Relaxed surfaces of SrIn2Se4 (Fddd)

Miller indices refer to the conventional cell with roughly a = 13.6 Å, b = 22.2 Å, c = 22.2 Å. A slab's termination, or an adsorbate's site, needn't be the most stable one. Unless it was free, the lattice is the bulk crystal's, which may come from another functional.

A (011) slab (32 In, 64 Se and 16 Sr atoms), relaxed in r2SCAN+rVV10 with the first 40 atoms held:
112
Lattice="13.5512 0 0 0 15.5153 0 0 0 29.9039" pbc="T T F"
In 7.972 6.962 12.153
In 12.355 14.719 12.153
In 1.696 7.642 12.809
In 5.079 15.399 12.809
Sr 5.082 3.971 12.95
Sr 1.694 11.728 12.95
Sr 11.857 3.885 13.035
Sr 8.47 11.643 13.035
In 8.472 0.214 13.176
In 11.855 7.972 13.176
In 1.197 0.894 13.831
In 5.579 8.652 13.831
Se 3.63 1.454 14.35
Se 10.29 1.463 14.446
Se 0.019 6.412 14.389
Se 6.759 6.398 14.4
Se 3.146 9.212 14.35
Se 10.036 9.22 14.446
Se 0.016 14.155 14.4
Se 6.757 14.17 14.389
Se 13.424 2.482 15.462
Se 6.534 2.578 15.47
Se 3.369 5.333 15.472
Se 10.18 5.344 15.458
Se 6.903 10.24 15.462
Se 0.242 10.336 15.47
Se 3.407 13.091 15.472
Se 10.147 13.101 15.458
In 8.967 3.099 16.029
In 11.36 10.856 16.029
In 1.692 3.757 16.707
In 5.084 11.514 16.707
Sr 5.082 0.062 16.871
Sr 11.857 0.062 16.871
Sr 1.694 7.819 16.871
Sr 8.47 7.819 16.871
In 5.084 4.124 17.036
In 1.692 11.882 17.036
In 11.36 4.782 17.714
In 8.967 12.54 17.714
Se 7.238 2.566 7.578
Se 10.582 5.435 7.608
Se 13.089 10.324 7.578
Se 9.744 13.192 7.608
Se 3.738 5.491 7.668
Se 3.038 13.248 7.668
Se 0.684 2.704 7.832
Se 6.092 10.462 7.832
In 5.273 3.721 8.716
In 1.503 11.479 8.716
In 12.184 3.778 8.88
In 8.143 11.536 8.88
In 8.81 4.15 8.97
In 11.516 11.908 8.97
Sr 8.45 0.103 9.297
Sr 11.877 7.861 9.297
Sr 1.845 0.17 9.395
In 2.074 4.438 9.433
Sr 4.931 7.928 9.395
In 4.702 12.196 9.433
Se 10.342 2.516 10.315
Se 6.886 5.393 10.275
Se 9.985 10.274 10.315
Se 13.441 13.151 10.275
Se 3.692 2.555 10.405
Se 3.084 10.312 10.405
Se 13.463 5.381 10.537
Se 6.864 13.138 10.537
Se 3.428 6.281 11.521
Se 3.347 14.039 11.521
Se 6.826 1.502 11.643
Se 13.539 1.465 11.601
Se 10.401 6.376 11.65
Se 6.788 9.222 11.601
Se 13.501 9.26 11.643
Se 9.926 14.134 11.65
Se 3.377 2.485 18.223
Se 3.398 10.243 18.223
Se 10.14 2.542 18.277
Se 0.241 5.324 18.265
Se 6.82 5.523 18.267
Se 10.186 10.299 18.277
Se 6.534 13.081 18.265
Se 13.507 13.281 18.267
Se 3.336 6.312 19.414
Se 3.44 14.07 19.414
Se 6.54 1.425 19.518
Se 13.341 1.492 19.478
Se 10.245 6.441 19.498
Se 0.236 9.182 19.518
Se 6.985 9.25 19.478
Se 10.082 14.199 19.498
Sr 8.274 3.931 20.405
Sr 12.053 11.688 20.405
In 5.42 7.387 20.525
In 1.356 15.145 20.525
Sr 1.739 3.811 20.605
Sr 5.037 11.569 20.605
In 12.181 7.605 20.857
In 8.145 15.363 20.857
In 4.782 0.143 21.023
In 1.994 7.901 21.023
In 11.675 0.36 21.111
In 8.652 8.117 21.111
Se 2.793 1.273 22.147
Se 3.983 9.03 22.147
Se 9.678 1.507 22.193
Se 7.162 6.324 22.196
Se 10.649 9.265 22.193
Se 13.165 14.082 22.196
Se 0.341 6.273 22.252
Se 6.434 14.031 22.252

A (121) slab (48 In, 96 Se and 24 Sr atoms), relaxed in r2SCAN+rVV10 with the first 56 atoms held:
168
Lattice="12.9094 0 0 1.3155 31.8138 0 0 0 26.2539" pbc="T T F"
Se 7.587 2.376 11.728
Se 4.671 15.382 11.694
Se 11.12 15.395 11.706
Se 8.245 18.242 11.684
Se 5.339 31.313 11.671
Se 11.801 31.324 11.685
Se 1.135 2.278 11.823
Se 1.792 18.142 11.777
In 11.574 1.821 12.231
In 2.218 9.754 12.215
In 8.673 9.772 12.234
In 12.231 17.71 12.212
Se 6.039 9.726 12.301
Se 12.494 9.684 12.257
Se 13.028 25.547 12.297
In 3.942 25.617 12.271
Se 6.574 25.591 12.343
In 10.397 25.62 12.275
Se 2.89 12.25 12.585
Se 9.362 12.275 12.561
Se 3.544 28.173 12.594
Se 10.023 28.19 12.578
In 5.661 1.146 12.858
In 6.318 17.049 12.854
Sr 2.57 4.836 13.127
Sr 12.581 12.789 13.127
Sr 3.227 20.701 13.083
Sr 9.682 20.742 13.127
Sr 6.784 28.696 13.127
Sr 13.238 28.654 13.083
Sr 9.024 4.877 13.171
Sr 6.126 12.831 13.171
In 2.377 0.572 13.396
In 3.035 16.482 13.4
Se 12.24 5.341 13.676
Se 5.809 5.358 13.66
Se 6.463 21.281 13.669
Se 12.901 21.256 13.693
Se 2.78 7.94 13.911
In 5.411 7.915 13.983
In 11.866 7.911 13.979
Se 9.234 7.984 13.957
In 10.031 15.822 14.042
Se 3.314 23.805 13.953
In 7.135 23.778 14.039
Se 9.769 23.847 13.997
In 13.59 23.76 14.02
In 10.689 31.71 14.023
Se 8.218 31.253 14.431
Se 7.561 15.39 14.477
Se 11.143 18.136 14.548
Se 1.766 31.155 14.526
Se 4.014 2.219 14.582
Se 10.462 2.207 14.569
Se 1.108 15.29 14.57
Se 4.682 18.149 14.56
Se 1.395 3.644 7.613
Se 2.127 19.523 7.625
Se 7.795 3.587 7.699
Se 11.267 6.429 7.742
Se 8.497 19.473 7.708
Se 11.982 22.35 7.778
Se 5.029 6.237 8.021
Se 5.75 22.165 8.08
Se 9.256 13.853 8.231
Se 6.277 16.544 8.237
Se 10.253 29.788 8.217
Se 5.699 0.641 8.275
Se 2.813 13.891 8.276
Se 3.78 29.823 8.255
Se 12.677 16.573 8.433
Se 12.133 0.665 8.469
In 6.743 14.209 8.72
In 9.229 5.38 8.79
In 13.217 14.231 8.779
In 9.935 21.271 8.782
In 6.251 30.223 8.912
In 12.712 30.192 8.91
In 2.967 5.198 8.983
In 3.682 21.093 8.986
Sr 8.794 1.042 9.21
Sr 2.442 1.115 9.168
In 12.615 4.686 9.227
Sr 9.575 16.909 9.205
Sr 3.244 16.965 9.191
In 13.332 20.567 9.219
Sr 6.032 8.735 9.413
Sr 12.53 8.791 9.36
Sr 6.799 24.669 9.445
Sr 13.288 24.712 9.395
In 6.291 4.311 9.72
Se 2.841 9.586 9.657
Se 9.29 9.568 9.68
Se 3.585 25.482 9.658
Se 10.021 25.479 9.668
Se 12.506 12.04 9.848
In 7.014 20.18 9.757
Se 6.058 12.055 9.87
Se 6.976 28 9.913
Se 13.443 27.96 9.879
In 3.426 12.142 10.027
In 9.869 12.132 9.999
In 3.174 28.07 9.995
In 9.611 28.071 9.982
Se 10.623 3.651 10.542
Se 11.319 19.525 10.499
Se 1.213 6.363 10.581
Se 1.908 22.242 10.595
Se 4.067 3.491 10.685
Se 7.754 6.36 10.672
Se 4.765 19.371 10.676
Se 8.463 22.252 10.679
Se 0.89 11.28 15.575
Se 4.588 14.161 15.578
Se 1.6 27.171 15.582
Se 5.286 30.04 15.569
Se 7.446 11.289 15.659
Se 8.14 27.168 15.673
Se 11.639 29.88 15.712
Se 10.944 14.007 15.755
In 5.927 21.389 16.226
Se 2.377 5.531 16.341
In 6.179 5.462 16.259
In 12.651 5.461 16.272
In 12.394 21.4 16.254
Se 8.82 5.571 16.375
Se 3.295 21.477 16.383
Se 9.757 21.492 16.405
In 2.339 13.351 16.497
In 3.062 29.22 16.534
Se 5.768 8.049 16.596
Se 12.241 8.052 16.586
Se 6.512 23.945 16.597
Se 12.972 23.963 16.574
Sr 2.555 8.862 16.809
Sr 3.321 24.796 16.841
Sr 8.975 8.819 16.858
Sr 9.733 24.74 16.893
Sr 12.153 0.675 17.044
In 8.931 12.964 17.035
Sr 12.688 16.623 17.049
In 9.647 28.845 17.027
Sr 5.596 0.602 17.085
Sr 6.109 16.567 17.063
In 3.102 3.308 17.342
In 9.551 3.34 17.344
In 5.671 12.438 17.268
In 6.387 28.334 17.271
In 12.328 12.26 17.472
In 2.61 19.322 17.534
In 9.045 19.3 17.474
In 13.033 28.151 17.464
Se 8.814 1.052 17.784
Se 9.585 16.958 17.821
Se 2.339 1.077 17.979
Se 5.573 3.708 17.999
Se 12.009 3.744 18.037
Se 3.077 16.987 18.017
Se 6.541 19.641 17.978
Se 13.007 19.678 18.023
Se 3.603 11.366 18.174
Se 4.324 27.294 18.233
Se 10.281 11.182 18.476
Se 0.857 14.059 18.545
Se 10.996 27.102 18.512
Se 7.226 14.009 18.629
Se 1.558 29.944 18.554
Se 7.958 29.887 18.641

A (011) slab (32 In, 64 Se and 16 Sr atoms), relaxed in r2SCAN+rVV10 with the first 48 atoms held:
112
Lattice="13.5512 0 0 0 15.5153 0 0 0 30.9199" pbc="T T F"
In 5.579 6.937 12.153
In 1.197 14.695 12.153
In 11.855 7.617 12.809
In 8.472 15.375 12.809
Sr 8.47 3.946 12.95
Sr 11.857 11.704 12.95
Sr 1.694 3.861 13.035
Sr 5.082 11.618 13.035
In 5.079 0.19 13.176
In 1.696 7.947 13.176
In 12.355 0.87 13.831
In 7.972 8.627 13.831
Se 3.261 1.438 14.446
Se 9.922 1.43 14.35
Se 6.792 6.373 14.4
Se 13.532 6.387 14.389
Se 3.515 9.196 14.446
Se 10.405 9.187 14.35
Se 6.795 14.145 14.389
Se 13.535 14.131 14.4
Se 0.127 2.457 15.462
Se 7.017 2.553 15.47
Se 3.371 5.319 15.458
Se 10.183 5.308 15.472
Se 6.649 10.215 15.462
Se 13.309 10.311 15.47
Se 3.404 13.077 15.458
Se 10.144 13.066 15.472
In 4.584 3.074 16.029
In 2.191 10.832 16.029
In 11.86 3.732 16.707
In 8.467 11.49 16.707
Sr 1.694 0.037 16.871
Sr 8.47 0.037 16.871
Sr 5.082 7.795 16.871
Sr 11.857 7.795 16.871
In 8.467 4.099 17.036
In 11.86 11.857 17.036
In 2.191 4.757 17.714
In 4.584 12.515 17.714
Se 3.404 2.512 18.285
Se 10.144 2.523 18.271
Se 13.309 5.278 18.272
Se 6.649 5.374 18.28
Se 3.371 10.27 18.285
Se 10.183 10.281 18.271
Se 7.017 13.036 18.272
Se 0.127 13.132 18.28
Se 6.354 2.512 7.581
Se 3.056 5.452 7.638
Se 0.475 10.339 7.602
Se 3.796 13.214 7.622
Se 12.986 2.693 7.746
Se 9.837 5.447 7.679
Se 10.481 13.286 7.724
In 5.605 11.08 8.477
In 8.315 3.649 8.726
In 12.066 11.481 8.711
In 1.445 3.796 8.879
In 4.79 4.095 8.977
In 2.158 11.895 9.018
Sr 11.895 0.195 9.297
In 11.56 4.34 9.349
Sr 1.739 7.934 9.334
Sr 5.098 15.476 9.256
Sr 8.703 7.75 9.537
In 9.112 12.702 9.882
Se 3.239 2.481 10.315
Se 6.709 5.315 10.326
Se 10.328 10.377 10.326
Se 0.115 13.126 10.287
Se 9.941 2.495 10.376
Se 6.677 13.01 10.413
Se 0.092 5.366 10.504
Se 3.504 10.248 10.453
Se 0.035 1.46 11.612
Se 6.75 1.458 11.632
Se 10.147 6.193 11.582
Se 0.013 9.231 11.65
Se 6.782 9.177 11.57
Se 10.418 14.191 11.636
Se 3.152 6.336 11.66
Se 3.633 14.11 11.666
Se 3.372 6.384 19.416
Se 6.767 9.142 19.388
Se 10.104 14.105 19.407
Se 0.192 1.446 19.462
Se 6.976 1.476 19.522
Se 10.317 6.352 19.54
Se 3.482 14.192 19.506
Se 13.364 9.184 19.717
In 7.864 6.868 20.031
Sr 5.095 3.904 20.53
Sr 1.584 11.664 20.482
Sr 11.902 3.789 20.649
In 12.166 15.142 20.571
Sr 8.417 11.63 20.66
In 1.619 7.627 20.898
In 5.393 15.398 20.865
In 8.753 0.194 21.01
In 1.855 0.315 21.099
In 11.597 7.89 21.206
In 5.709 8.614 21.758
Se 10.751 1.293 22.166
Se 3.814 1.481 22.233
Se 6.586 6.167 22.169
Se 3.231 9.295 22.208
Se 0.363 14.061 22.211
Se 13.364 6.285 22.285
Se 7.107 14.114 22.278
Se 10.038 9.723 22.411
Se 7.762 9.81 23.2

A (010) slab (16 In, 32 Se and 8 Sr atoms), relaxed in r2SCAN+rVV10 with the first 12 atoms held:
56
Lattice="12.9094 0 0 -5.797 11.5347 0 0 0 26.4141" pbc="T T F"
Se 1.773 2.868 12.43
Se 8.221 2.868 12.413
Se -1.115 8.667 12.43
Se 5.346 8.666 12.413
Sr 3.227 0 13.116
Sr 9.682 0 13.177
Sr 0.329 5.767 13.177
Sr 6.784 5.767 13.237
Se 6.463 0.017 13.941
Se 3.568 5.779 13.923
Se 9.999 5.756 13.923
Se 7.104 11.518 13.941
Sr 6.784 5.767 8.246
Sr 3.227 0 8.29
Se 1.846 2.743 8.39
Se 8.228 3.061 8.418
Se 5.339 8.473 8.418
Se -1.188 8.791 8.39
Se 11.091 0.862 10.331
In 7.325 1.542 10.348
In 6.242 9.992 10.348
Se 2.476 10.672 10.331
In 0.111 2.529 10.405
In 3.376 3.206 10.439
Se -1.056 4.852 10.385
Se 1.714 6.683 10.385
In -2.718 8.329 10.439
In 0.547 9.006 10.405
In 9.442 4.156 10.512
In 4.125 7.378 10.512
Se 4.813 1 10.553
Se 5.229 4.948 10.592
Se 8.338 6.587 10.592
Se -4.155 10.535 10.553
Se 0.139 3.896 15.743
Se 0.519 7.638 15.743
Se 9.714 1.749 15.815
Se 3.853 9.785 15.815
In 7.048 1.653 15.871
In 3.994 4.122 15.945
In 10.433 4.186 15.916
In 3.135 7.349 15.916
In -3.336 7.413 15.945
In 6.52 9.882 15.871
In 0.787 1.409 15.984
Se 3.363 1.649 15.972
Se 6.591 4.119 16.024
Se 6.976 7.415 16.024
Se -2.705 9.886 15.972
In -0.129 10.125 15.984
Se 6.607 0.051 17.943
Se 6.96 11.484 17.943
Se -2.732 5.775 17.958
Sr 0.329 5.767 18.008
Se 3.39 5.76 17.958
Sr 9.682 0 18.158

A (131) slab (32 In, 64 Se and 16 Sr atoms), relaxed in r2SCAN+rVV10 with the first 39 atoms held:
112
Lattice="12.9094 0 0 -2.2407 20.4778 0 0 0 28.6091" pbc="T T F"
In 2.762 1.81 12.264
In 12.388 1.148 12.689
In 6.475 0.376 13.191
Sr -0.329 5.348 13.197
Sr 6.126 5.38 13.248
In 0.386 10.328 13.354
Se 3.017 10.289 13.419
In 6.84 10.331 13.358
Se 9.472 10.255 13.365
Se 1.764 20.345 13.534
Se 8.221 20.229 13.606
Se 2.907 5.804 13.884
Se 9.345 5.775 13.903
Se 1.783 16.032 13.87
Se 8.244 16.041 13.885
Se 7.587 2.548 14.136
Se 1.126 2.558 14.151
Se -0.012 12.774 14.166
Se 6.467 12.794 14.153
Se 5.346 18.844 14.483
Se -1.106 18.73 14.557
Se -0.242 8.225 14.652
In 3.579 8.181 14.731
In 10.034 8.167 14.709
Se 6.213 8.258 14.703
Sr 9.682 13.151 14.739
Sr 3.227 13.183 14.79
In 9.333 18.202 14.87
In 3.42 17.418 15.353
In 0.136 16.75 15.77
Sr 2.57 0.508 16.333
In 7.133 15.966 16.254
Sr 9.024 0.54 16.384
Se -0.416 5.433 16.42
In 2.218 5.509 16.392
In 8.673 5.523 16.414
Se 6.039 5.465 16.471
Se 11.119 15.324 16.64
Se 4.662 15.439 16.566
Se 11.481 5.245 7.7
Se 4.73 5.301 7.657
Se 1.804 8.412 8.159
Se 8.407 7.994 8.335
Sr -0.225 2.798 9.045
In 6.321 6.719 8.996
In 0.221 6.805 9.117
In 9.789 6.047 9.48
In 3.766 5.101 10.016
Se 6.672 15.216 10.198
Sr 3.177 9.914 10.33
Se 0.214 15.27 10.259
Se 7.785 4.73 10.433
Sr 9.74 10.007 10.358
Se 1.29 4.81 10.558
Se 1.117 0.459 10.714
Se 7.557 0.345 10.806
Se 0.009 10.733 10.781
Se 6.457 10.69 10.777
Se 3.447 17.825 10.795
Se 9.877 17.807 10.898
In 2.698 15.498 10.963
In 9.128 15.473 10.955
Se 4.83 7.303 11.083
Se 11.348 7.4 11.057
Se 4.762 3.122 11.384
Se 11.06 3.103 11.517
Se 3.406 13.121 11.502
Se 9.877 13.11 11.47
In -0.389 13.189 11.606
In 6.041 13.166 11.582
In 8.545 2.533 11.699
Sr 0.195 18.11 11.747
Sr 6.609 18.076 11.693
Se 10.957 11.219 16.887
Se 5.833 0.886 17.02
Se 12.21 0.918 17.013
Se 4.579 11.173 16.982
Se 9.354 7.935 17.246
Se 8.229 18.101 17.224
Se 1.776 18.168 17.225
Se 2.898 7.879 17.287
Se 1.743 14.019 17.448
Se 8.07 13.821 17.54
Se 2.866 3.379 17.588
Sr -0.296 8.624 17.649
Sr 6.168 8.552 17.699
In 5.533 3.334 17.821
In 11.777 3.376 17.848
Se 9.181 3.486 17.833
In -0.496 13.045 18.226
In 6.093 12.537 18.646
In 2.819 11.993 18.773
In 9.471 11.788 18.919
Sr 3.436 16.005 19.418
Sr 9.902 16.126 19.374
Se 2.3 0.266 19.467
Se 0.749 10.795 19.508
In 6.297 0.519 19.594
In 12.542 0.495 19.568
Se 8.895 0.56 19.639
Se 7.443 10.544 19.758
In 7.255 18.651 20.139
Se 6.602 16.289 20.171
In 0.956 18.488 20.173
Se 10.898 13.33 20.348
Se 5.702 2.971 20.403
Se 12.462 3.012 20.359
Se 4.398 13.212 20.44
Se 0.16 16.2 20.391
Sr 2.629 2.983 20.514
Se 3.382 18.903 20.915
Se 9.725 18.915 20.941
